Relaxed crystal structures

Hf3Ni3Sb4 (R3m), no spin, relaxed in r2SCAN:
{"group": "R3m", "cell": {"a": 8.454, "c": 10.296}, "sites": [["Hf", "9b", 0.1559, 0.3118, 0.3333], ["Sb", "9b", 0.8293, 0.6586, 0.1694], ["Sb", "3a", 0, 0, 0.5111], ["Ni", "9b", 0.1626, 0.3252, 0.5852]]}

Hf3Ni4Sb4 (P-43m), relaxed in r2SCAN:
{"group": "P-43m", "cell": {"a": 6.024}, "sites": [["Hf", "3c", 0, 0.5, 0.5], ["Ni", "4e", 0.2574, 0.2574, 0.2574], ["Sb", "1b", 0.5, 0.5, 0.5], ["Sb", "3d", 0.5, 0, 0]]}

BaNiSb2 (Pmma), relaxed in r2SCAN:
{"group": "Pmma", "cell": {"a": 6.306, "b": 5.974, "c": 6.67}, "sites": [["Ni", "2a", 0, 0, 0], ["Sb", "4k", 0.25, 0.2461, 0.2018], ["Ba", "2f", 0.25, 0.5, 0.7167]]}

Th3Ni4Sb4 (I-42m), relaxed in r2SCAN:
{"group": "I-42m", "cell": {"a": 6.483, "c": 12.805}, "sites": [["Th", "2b", 0, 0, 0.5], ["Th", "4d", 0, 0.5, 0.25], ["Ni", "8i", 0.2583, 0.2583, 0.1299], ["Sb", "4c", 0, 0.5, 0], ["Sb", "4e", 0, 0, 0.2371]]}

Ti3Ni4Sb4 (I-42m), relaxed in r2SCAN:
{"group": "I-42m", "cell": {"a": 5.878, "c": 11.621}, "sites": [["Ti", "2b", 0, 0, 0.5], ["Ti", "4d", 0, 0.5, 0.25], ["Ni", "8i", 0.264, 0.264, 0.1295], ["Sb", "4c", 0, 0.5, 0], ["Sb", "4e", 0, 0, 0.2358]]}
